Relaxed surfaces of ScSbO3 (R-3)

Miller indices refer to the conventional cell with roughly a = 5.3 Å, c = 19.6 Å. A slab's termination, or an adsorbate's site, needn't be the most stable one. Unless it was free, the lattice is the bulk crystal's, which may come from another functional.

A (0001) slab (12 O, 4 Sb and 4 Sc atoms), relaxed in r2SCAN+rVV10:
20
Lattice="5.2729 0 0 -2.6364 4.5664 0 0 0 25.7048" pbc="T T F"
Sb 0 0 7.435
O -0.866 1.502 8.377
O 1.769 3.066 8.377
O -0.903 4.566 8.377
Sc 2.636 1.522 9.503
Sc 0 3.044 9.507
O 3.537 0.002 10.634
O 0.869 1.502 10.634
O 3.503 3.062 10.634
Sb 0 0 11.576
Sb 0 3.044 14.129
O -0.869 1.542 15.071
O 1.736 3.043 15.071
O -0.866 4.548 15.071
Sc 0 0 16.198
Sc 2.636 1.522 16.202
O 0.866 1.543 17.328
O -1.733 3.045 17.328
O 0.867 4.545 17.328
Sb 0 3.044 18.27
